Relaxed surfaces of TiZr3N4 (I4/mmm)

Miller indices refer to the conventional cell with roughly a = 4.5 Å, c = 9.0 Å. A slab's termination, or an adsorbate's site, needn't be the most stable one. Unless it was free, the lattice is the bulk crystal's, which may come from another functional.

A (001) slab (12 N, 3 Ti and 9 Zr atoms), relaxed in r2SCAN with the first 8 atoms held:
24
Lattice="4.5196 0 0 0 4.5196 0 0 0 26.3032" pbc="T T F"
Zr 0 0 12.006
N 2.26 0 12.006
N 0 2.26 12.006
Ti 2.26 2.26 12.006
N 2.26 2.26 14.219
N 0 0 14.298
Zr 2.26 0 14.258
Zr 0 2.26 14.258
N 2.26 0 7.469
N 0 2.26 7.469
Zr 2.26 2.26 7.561
Ti 0 0 7.706
N 0 0 9.729
N 2.26 2.26 9.727
Zr 2.26 0 9.778
Zr 0 2.26 9.778
Ti 0 0 16.474
N 2.26 0 16.53
N 0 2.26 16.53
Zr 2.26 2.26 16.479
Zr 2.26 0 18.648
Zr 0 2.26 18.648
N 0 0 18.795
N 2.26 2.26 18.824
